Relaxed structures: amorphous Si45B29N19H7 at 2.427 g/cm³

A learned potential made each cell by melting and quenching, and DFT then relaxed it at 0 K.

A cell of the glass, at a fixed density (B31H7N20Si48), relaxed in r2SCAN+rVV10:
106
Lattice="11.047 0 0 0 11.047 0 0 0 11.047" pbc="T T T"
Si 4.922 8.527 0.446
B 5.586 10.368 0.385
Si 2.982 3.212 0.48
Si 1.943 10.609 0.505
Si 1.085 1.767 0.626
N 7.368 5.721 0.693
Si 3.272 6.963 0.759
N 4.583 5.772 1.033
Si 10.842 6.99 1.069
Si 8.807 0.28 1.174
B 6.914 10.646 1.331
Si 4.035 0.088 1.402
Si 0.711 9.061 1.749
B 8.852 2.31 1.767
B 4.372 1.85 2.394
B 3.476 3.241 2.405
B 0.41 5.518 2.354
Si 7.556 5.87 2.429
B 0.634 2.156 2.458
Si 1.792 6.986 2.52
Si 5.922 8.548 2.512
Si 4.613 4.866 2.622
Si 7.16 2.711 2.658
Si 10.136 10.319 2.871
B 0.47 3.866 2.981
B 10.111 2.607 3.067
Si 9.733 6.34 3.11
B 5.786 1.398 3.195
N 7.009 7.426 3.193
H 2.23 0.287 3.291
B 2.012 2.923 3.27
B 6.502 4.442 3.275
Si 4.051 9.98 3.448
Si 6.773 10.643 3.395
B 10.859 1.016 3.577
B 1.55 1.211 3.636
Si 9.635 8.423 4.206
B 4.997 0.447 4.304
Si 2.643 8.323 4.265
B 7.665 7.864 4.449
B 10.553 3.677 4.477
Si 4.052 6.412 4.457
B 1.278 3.871 4.574
B 10.117 2.006 4.835
B 1.962 2.269 4.922
B 0.629 1.079 5.133
Si 9.341 5.12 5.12
Si 6.94 4.506 5.224
Si 7.601 0.092 5.532
H 2.994 2.142 5.521
B 0.45 2.766 5.649
Si 2.418 5.187 5.582
Si 0.771 8.923 5.644
N 7.066 7.727 5.741
B 8.722 1.727 5.814
Si 5.853 6.447 5.995
Si 5.4 0.527 6.26
B 0.527 10.835 6.304
B 8.005 3.099 6.443
Si 10.319 6.867 6.395
N 8.567 9.985 6.403
H 0.406 3.114 6.774
Si 5.769 2.83 6.928
Si 1.504 6.955 6.912
Si 9.673 0.19 7.007
Si 7.984 8.502 7.001
Si 3.488 3.824 7.17
H 8.44 3.797 7.33
N 9.342 7.615 7.632
N 5.388 6.53 7.668
Si 2.024 10.835 7.671
Si 4.25 10.035 7.811
H 10.312 2.937 8.201
Si 2.535 1.978 8.291
N 6.939 8.83 8.296
Si 5.445 8.024 8.541
N 3.608 4.913 8.578
B 4.963 5.426 8.563
N 9.335 0.603 8.681
N 6.971 0.228 9.018
Si 0.461 2.838 9.04
B 9.516 7.142 8.991
B 8.033 1.176 9.146
B 7.485 9.915 9.081
Si 1.292 7.454 9.249
Si 6.326 3.207 9.252
N 0.835 4.449 9.533
N 5.966 4.885 9.532
N 10.796 6.664 9.524
Si 5.32 0.083 9.646
Si 1.098 9.868 9.567
N 7.879 2.516 9.767
H 8.378 9.637 9.842
Si 4.262 2.102 9.914
Si 2.485 4.888 9.917
B 10.733 5.241 9.893
N 8.475 6.916 9.924
H 7.631 7.473 9.891
Si 10.201 0.247 10.144
N 5.506 7.472 10.204
N 2.37 6.596 10.343
N 10.762 2.024 10.469
N 9.515 4.734 10.546
B 8.481 5.777 10.778
Si 5.871 5.903 10.926
Si 9.157 3.027 10.965

A cell of the glass, at a fixed density (B30H8N20Si47), relaxed in r2SCAN+rVV10:
105
Lattice="10.9757 0 0 0 10.9757 0 0 0 10.9757" pbc="T T T"
B 4.759 0.536 0.057
N 6.003 3.681 0.072
B 6.703 2.22 0.168
B 6.878 10.037 0.169
Si 8.369 6.942 0.287
B 9.297 2.508 0.535
N 3.11 2.872 0.553
N 5.465 1.49 0.773
N 3.782 5.42 0.843
Si 6.454 8.164 0.807
H 0.78 8.704 0.762
Si 2.401 4.364 0.949
N 7.972 2.286 1.006
Si 4.755 3.011 1.049
H 7.295 10.808 0.97
H 0.116 6.039 1.215
H 9.539 10.4 1.33
B 9.464 7.863 1.738
B 0.148 8.481 1.751
B 10.79 6.82 2.05
B 9.763 9.515 2.097
Si 7.931 5.439 2.204
Si 10.466 2.381 2.312
Si 3.587 9.301 2.35
Si 3.89 6.105 2.443
Si 8.212 3.132 2.505
B 2.727 7.546 2.927
B 6.843 8.34 2.875
B 9.247 6.732 3.054
B 1.004 7.619 3.103
B 8.537 8.487 3.124
Si 1.948 10.664 3.065
Si 6.098 6.473 3.194
B 0.251 9.575 3.192
Si 2.459 4.324 3.32
Si 4.285 2.981 3.355
B 10.72 6.112 3.607
Si 0.196 4.161 3.671
Si 5.542 9.521 3.719
B 9.462 9.898 3.737
Si 9.581 0.956 3.966
Si 3.143 1.196 4.302
Si 7.442 2.264 4.544
B 0.977 8.635 4.624
Si 2.967 8.781 4.585
Si 2.432 6.211 4.744
B 0.6 6.983 4.804
B 9.764 6.823 4.926
B 9.184 8.699 5.003
B 10.691 9.656 4.951
Si 6.524 0.127 5.079
Si 5.607 3.596 5.094
Si 6.434 5.722 5.378
B 4.598 9.105 5.572
Si 10.896 0.431 5.846
B 10.704 8.128 5.799
Si 0.2 3.487 5.875
Si 4.447 0.103 5.981
Si 1.731 1.788 6.051
Si 8.952 3.13 6.12
Si 8.641 5.502 6.055
Si 7.92 9.586 6.299
N 5.608 6.267 6.838
Si 2.843 5.5 6.966
Si 4.781 7.801 7.002
Si 4.499 3.699 7.099
Si 9.172 0.427 7.367
Si 3.539 1.653 7.484
N 8.637 2.144 7.548
N 3.25 7.144 7.555
Si 0.737 4.621 7.807
B 5.285 5.327 7.936
Si 0.058 8.333 7.855
H 6.723 0.021 8.241
Si 7.346 8.192 8.211
Si 8.225 5.876 8.366
N 5.623 8.466 8.365
Si 2.25 7.948 8.71
H 1.77 0.083 8.88
H 3.461 1.407 8.918
Si 10.507 6.342 8.972
Si 8.216 2.805 9.078
N 7.442 4.411 9.075
Si 10.261 10.271 9.093
B 6.554 0.465 9.333
N 5.202 5.529 9.396
N 3.141 9.333 9.357
Si 4.822 9.077 9.703
B 0.924 0.322 9.808
N 7.059 1.701 9.762
Si 0.401 3.213 9.843
B 6.198 4.541 9.932
N 2.362 6.722 9.98
B 2.576 10.504 9.981
N 9.66 2.851 10.147
B 1.183 5.887 10.137
Si 8.377 9.146 10.071
N 1.212 1.725 10.31
N 5.636 10.564 10.253
Si 4.088 6.38 10.447
H 1.33 10.39 10.658
N 3.315 0.495 10.785
N 1.155 4.56 10.768
B 2.534 1.731 10.914
N 4.897 7.873 10.966

A cell of the glass, at a fixed density (B31H7N20Si47), relaxed in r2SCAN+rVV10:
105
Lattice="10.9942 0 0 0 10.9942 0 0 0 10.9942" pbc="T T T"
Si 5.668 3.353 0.051
Si 9.747 10.743 0.099
N 7.159 0.53 0.167
N 2.193 5.72 0.607
Si 3.821 0.178 0.692
Si 6.27 5.521 0.656
Si 10.017 1.939 0.901
Si 7.571 2.097 0.948
Si 2.816 7.284 0.925
B 1.626 2.876 1.005
Si 8.733 8.744 0.973
Si 3.617 2.548 1.172
Si 1.204 10.941 1.443
Si 6.055 0.12 1.468
Si 1.274 4.694 1.661
Si 9.98 5.362 1.698
B 0.693 1.79 2.01
Si 6.95 9.213 2.445
Si 9.98 7.571 2.546
Si 3.573 9.66 2.474
B 6.657 1.667 2.725
B 6.504 5.381 2.709
B 2.526 7.976 2.726
B 1.591 9.559 2.793
B 0.794 8.078 3.134
B 4.144 2.844 3.153
Si 8.399 4.656 3.234
B 5.044 1.33 3.331
B 5.26 4.264 3.426
B 0.357 1.917 3.65
B 5.823 2.731 3.698
Si 6.806 7.108 3.656
Si 1.43 4.763 3.992
B 2.489 10.471 4.087
H 2.302 0.665 4.155
Si 7.855 2.53 4.17
Si 8.273 10.084 4.247
B 5.519 5.613 4.3
B 3.102 7.567 4.261
Si 4.557 10.638 4.282
H 8.938 5.24 4.507
Si 10.399 0.355 4.573
Si 8.756 7.854 4.631
Si 2.808 2.953 4.667
Si 0.834 6.841 4.743
Si 0.811 9.49 4.677
B 0.755 3.049 4.794
B 6.227 3.943 4.902
B 4.264 6.552 4.964
B 2.635 6.047 5.147
B 2.741 9.412 5.475
B 3.959 8.099 5.645
Si 8.267 0.784 5.816
B 4.768 9.508 5.915
H 5.941 1.141 5.99
B 7.008 4.326 6.311
Si 10.025 6.814 6.279
Si 10.91 3.39 6.59
B 3.763 6.608 6.576
Si 3.916 2.953 6.744
Si 8.972 4.787 6.704
Si 10.936 0.355 6.934
Si 1.869 6.766 7.077
N 5.345 9.898 7.162
Si 5.409 0.598 7.264
B 5.717 3.88 7.305
Si 1.894 9.842 7.263
N 3.858 1.34 7.452
N 10.619 1.96 7.585
N 2.953 4.042 7.597
H 6.065 7.47 7.741
B 10.717 8.129 7.678
N 1.144 8.274 7.668
Si 1.375 4.598 7.949
Si 4.203 5.207 7.938
H 8.085 7.134 8.169
B 9.846 10.392 8.29
Si 5.734 8.756 8.38
N 9.819 8.992 8.427
B 2.965 0.869 8.46
N 6.389 1.062 8.585
N 2.802 10.404 8.643
Si 6.482 2.797 8.831
Si 9.674 2.033 9.012
Si 8.851 4.627 9.019
H 2.318 1.635 9.118
N 8.228 2.991 9.069
Si 8.405 8.232 9.093
N 7.171 9.42 9.095
N 9.171 0.288 9.327
Si 7.361 0.053 9.536
N 3.726 5.677 9.599
N 4.626 8.427 9.64
N 1.414 4.379 9.677
Si 3.34 9.544 10.025
N 10.58 2.66 10.33
B 2.488 5.223 10.262
B 0.907 3.314 10.519
Si 4.611 6.894 10.561
N 8.58 7.589 10.646
H 10.986 7.999 10.81
N 2.182 8.511 10.79
B 0.811 8.874 10.827
Si 8.493 5.872 10.948
N 0.432 10.266 10.992

A cell of the glass, at a fixed density (B30H8N20Si47), relaxed in r2SCAN+rVV10:
105
Lattice="10.9757 0 0 0 10.9757 0 0 0 10.9757" pbc="T T T"
Si 1.893 9.506 0.032
N 4.178 6.947 0.135
B 9.755 9.139 0.268
B 10.814 1.452 0.418
Si 7.794 2.554 0.471
B 2.548 0.235 0.869
Si 5.683 1.582 0.874
B 0.856 0.271 1.014
Si 10.805 3.446 0.957
B 1.322 5.907 0.998
H 10.835 6.699 0.978
Si 7.012 7.067 1.198
B 0.163 9.468 1.196
Si 5.799 10.235 1.222
B 4.201 3.963 1.251
B 8.886 3.941 1.476
Si 7.917 9.25 1.454
N 0.811 4.699 1.676
N 4.564 2.611 1.757
Si 3.684 6.751 1.801
N 1.987 6.961 1.851
B 1.589 8.442 1.87
B 2.974 9.873 1.911
N 4.203 5.103 2.177
B 1.962 0.373 2.466
B 0.259 10.684 2.533
Si 9.143 2.208 2.614
B 4.48 9.339 2.572
Si 8.152 5.287 2.755
N 4.577 7.827 2.798
B 0.245 8.974 2.819
B 1.752 9.707 3.148
B 9.893 0.481 3.282
Si 3.939 2.116 3.291
N 2.342 1.488 3.443
Si 0.53 4.972 3.401
Si 5.879 6.944 3.445
B 4.476 4.795 3.57
Si 8.675 9.828 3.574
H 0.059 3.636 3.906
B 10.072 8.453 3.946
Si 7.691 3.324 3.985
Si 9.804 6.483 4.031
H 1.819 5.229 4.077
H 6.947 7.677 4.139
N 5 1.044 4.177
N 3.92 3.603 4.155
Si 5.009 10.277 4.305
N 5.212 5.693 4.391
B 1.67 1.801 4.687
Si 2.283 9.128 4.913
Si 10.908 0.76 5.011
Si 6.219 1.91 5.072
B 3.188 3.766 5.346
Si 7.103 9.499 5.288
H 0.964 6.79 5.459
Si 10.911 9.375 5.603
N 2.174 2.797 5.685
N 3.628 10.063 5.752
H 3.379 0.075 5.883
B 5.187 5.491 5.895
H 2.986 5.843 5.876
B 1.534 7.726 5.926
Si 8.414 3.699 6.145
N 3.548 5.031 6.202
Si 9.259 5.838 6.22
Si 7.448 0.466 6.433
Si 6.119 3.724 6.509
Si 7.314 7.373 6.607
Si 9.451 1.639 6.66
N 5.662 6.702 6.716
B 4.215 9.46 7.02
H 5.358 9.748 7.225
Si 1.5 2.976 7.318
B 3.398 4.855 7.696
Si 1.875 8.075 7.838
Si 10.816 4.84 7.854
N 3.621 8.497 7.856
Si 0.264 9.782 7.912
Si 4.802 7.228 8.123
N 2.853 3.65 8.231
Si 1.172 0.918 8.533
Si 6.774 0.767 8.632
N 3.845 5.867 8.592
Si 5.936 2.939 8.666
Si 7.596 7.742 8.868
Si 10.036 1.809 9.074
B 9.761 3.77 9.207
Si 0.84 6.501 9.202
Si 9.248 9.463 9.235
Si 7.823 4.119 9.269
N 5.907 7.647 9.413
B 8.494 0.419 9.53
Si 3.799 2.986 9.576
Si 5.136 0.007 10.062
Si 3.016 0.902 10.07
Si 3.384 5.702 10.245
N 1.712 5.788 10.529
Si 8.278 6.082 10.499
Si 10.224 7.317 10.71
N 3.898 4.174 10.846
B 9.222 4.242 10.799
B 5.509 7.316 10.77
B 9.179 1.203 10.905
B 8.914 10.485 10.943

A cell of the glass, at a fixed density (B31H7N20Si48), relaxed in r2SCAN+rVV10:
106
Lattice="11.047 0 0 0 11.047 0 0 0 11.047" pbc="T T T"
N 5.44 0.913 0.052
B 10.757 6.726 0.158
H 2.967 3.314 0.269
Si 9.785 3.178 0.352
B 10.89 4.914 0.644
Si 0.632 9.842 0.698
Si 1.781 0.822 0.768
Si 3.097 6.141 0.988
B 3.893 3.174 1.073
Si 9.454 10.579 1.14
Si 4.709 10.815 1.192
Si 9.201 7.233 1.417
Si 1.286 7.675 1.354
B 8.224 8.99 1.399
N 3.258 0.511 1.687
Si 7.867 5.339 1.718
Si 9.495 1.805 2.236
Si 5.961 6.58 2.159
N 3.559 3.093 2.434
Si 0.674 2.2 2.461
Si 0.291 4.633 2.612
Si 6.674 8.838 2.591
N 5.602 10.311 2.609
Si 2.773 4.583 2.815
Si 3.265 1.512 3.074
Si 9.058 4.051 3.28
B 1.186 7.618 3.345
Si 10.198 7.614 3.499
H 0.369 10.135 3.498
B 5.605 0.118 3.812
N 1.701 1.631 3.782
H 5.822 4.522 3.796
B 5.357 5.638 3.797
H 7.084 2.564 3.97
N 4.509 1.042 4.136
B 0.465 6.148 4.066
B 0.44 9.099 4.084
N 7.026 8.401 4.266
H 2.999 9.15 4.48
B 1.996 8.512 4.631
N 6.778 0.098 4.705
Si 3.61 5.546 4.71
B 2.018 6.743 4.659
Si 6.651 6.761 4.856
Si 7.423 1.661 5.093
Si 8.592 5.461 5.252
B 10.171 6.685 5.306
B 10.138 8.709 5.309
Si 1.148 1.486 5.406
N 9.122 1.543 5.397
Si 7.387 9.666 5.379
N 9.118 9.866 5.546
B 9.736 0.187 5.603
Si 4.084 1.612 5.753
N 0.256 2.93 5.827
B 0.765 6.127 5.788
B 0.751 8.96 5.825
N 0.058 0.319 5.928
B 9.883 2.691 5.946
B 1.717 7.575 6.146
N 2.567 0.927 6.229
Si 3.558 3.887 6.472
N 6.712 2.204 6.551
Si 1.044 4.314 6.625
B 11.005 7.564 6.607
Si 5.682 7.568 6.83
N 6.343 9.241 6.762
B 0.647 10.322 6.788
B 5.604 1.41 6.951
B 2.454 10.751 6.98
Si 8.832 4.182 7.148
Si 3.335 8.071 7.216
N 3.57 9.842 7.199
H 8.67 0.595 7.514
B 7.29 3.007 7.696
Si 5.182 10.108 7.671
N 5.484 0.673 8.166
B 10.77 9.751 8.229
Si 5.617 4.106 8.256
B 10.614 7.993 8.284
B 1.209 10.664 8.341
Si 8.487 1.573 8.607
Si 10.822 4.318 8.588
Si 6.145 6.397 8.814
H 9.957 10.366 8.914
Si 3.09 3.369 8.993
Si 8.301 5.59 9.3
Si 2.874 7.693 9.421
N 5.531 9.61 9.415
Si 1.681 1.321 9.473
Si 10.544 2.199 9.458
N 4.759 3.216 9.477
B 0.033 7.019 9.557
Si 0.957 8.985 9.617
Si 6.133 0.261 9.693
N 7.789 0.486 9.796
B 9.418 7.227 9.812
B 6.287 8.389 9.867
Si 2.338 5.437 9.988
B 0.348 5.444 10.138
Si 8.175 8.633 10.413
B 8.659 10.573 10.351
Si 4.324 9.028 10.689
Si 7.643 3.945 10.899
Si 5.474 2.725 10.991
Si 5.205 6.832 11.019

A cell of the glass, at a fixed density (B31H7N20Si48), relaxed in r2SCAN+rVV10:
106
Lattice="11.047 0 0 0 11.047 0 0 0 11.047" pbc="T T T"
N 6.348 4.168 0.103
N 9.464 6.462 0.172
N 10.77 8.641 0.199
Si 9.945 4.768 0.339
B 1.213 5.742 0.452
B 10.593 10.104 0.692
Si 3.203 1.176 0.913
B 10.338 7.365 0.979
H 0.334 6.653 1.159
B 2.821 6.375 1.323
N 2.205 8.959 1.423
Si 6.451 0.199 1.603
Si 10.651 1.551 1.657
N 1.933 5.375 1.666
N 0.075 10.82 1.767
Si 6.4 4.611 1.871
Si 1.8 10.577 1.944
N 3.803 7.104 2.038
B 4.565 0.399 2.085
Si 1.707 2.368 2.218
B 3.393 8.463 2.162
B 10.032 4.254 2.284
Si 7.568 2.092 2.49
Si 0.972 4.46 2.796
Si 8.451 5.537 2.768
B 9.449 2.67 2.85
Si 9.904 7.504 2.949
Si 4.894 6.096 2.995
Si 6.903 9.605 3.102
B 6.028 3.269 3.34
Si 4.142 9.942 3.298
Si 6.898 7.317 3.393
Si 4.821 1.708 3.455
N 2.297 10.466 3.677
Si 8.862 9.203 4.148
Si 2.159 1.183 4.25
B 8.671 1.949 4.299
B 6.861 2.141 4.432
B 9.476 3.475 4.609
Si 0.418 7.277 4.622
B 5.616 10.082 4.625
Si 7.803 5.128 4.939
Si 1.451 5.203 4.86
Si 1.83 9.181 4.95
B 5.884 0.753 4.983
Si 3.721 5.492 4.978
B 6.36 3.748 5.056
Si 9.229 0.201 5.19
B 7.998 3.112 5.442
Si 4.112 1.442 5.731
Si 7.838 7.491 5.695
Si 3.705 7.706 5.819
Si 10.875 3.989 6.011
B 1.254 1.107 6.07
Si 5.789 8.704 6.118
Si 4.614 3.711 6.226
B 1.242 10.429 6.388
B 10.733 0.494 6.507
Si 10.16 7.233 6.609
Si 6.903 0.557 6.663
B 2.666 0.476 6.829
B 0.253 2.234 6.956
Si 8.142 2.407 7.277
B 10.257 5.323 7.376
H 1.361 6.657 7.417
B 1.924 1.852 7.623
Si 10.97 9.334 7.588
Si 9.103 10.758 7.689
B 9.905 1.616 7.819
Si 2.61 7.37 7.816
H 6.089 6.039 7.928
H 6.59 4.042 7.967
Si 5.68 10.128 7.967
H 0.139 5.305 8.153
Si 3.35 3.139 8.313
N 7.435 3.655 8.401
Si 3.523 10.848 8.462
Si 8.864 4.834 8.632
B 6.732 6.604 8.77
Si 1.859 9.312 8.875
Si 0.514 2.18 9.042
N 7.999 6.209 9.182
H 5.152 4.119 9.277
N 2.51 4.367 9.323
N 6.174 7.719 9.508
N 6.572 10.13 9.499
Si 3.09 5.974 9.585
B 1.142 4.013 9.73
B 7.093 8.837 9.755
Si 4.301 1.487 9.864
N 8.436 8.446 10.122
Si 7.534 3.285 10.19
N 9.089 3.965 10.169
B 8.642 6.995 10.217
N 7.892 1.627 10.261
B 5.382 4.765 10.256
B 5.081 7.403 10.323
Si 6.519 0.54 10.407
N 4.65 5.993 10.362
B 9.576 9.216 10.401
Si 9.631 1.284 10.468
N 0.48 4.819 10.694
N 9.756 10.606 10.688
N 2.193 6.773 10.945
H 4.458 8.272 10.862
Si 1.553 8.443 10.96
